Relaxed crystal structures

AuSi (Pnma), relaxed in r2SCAN:
{"group": "Pnma", "cell": {"a": 7.384, "b": 3.924, "c": 5.202}, "sites": [["Au", "4c", -0.0793, 0.25, 0.1679], ["Si", "4c", 0.1278, 0.25, 0.5534]]}
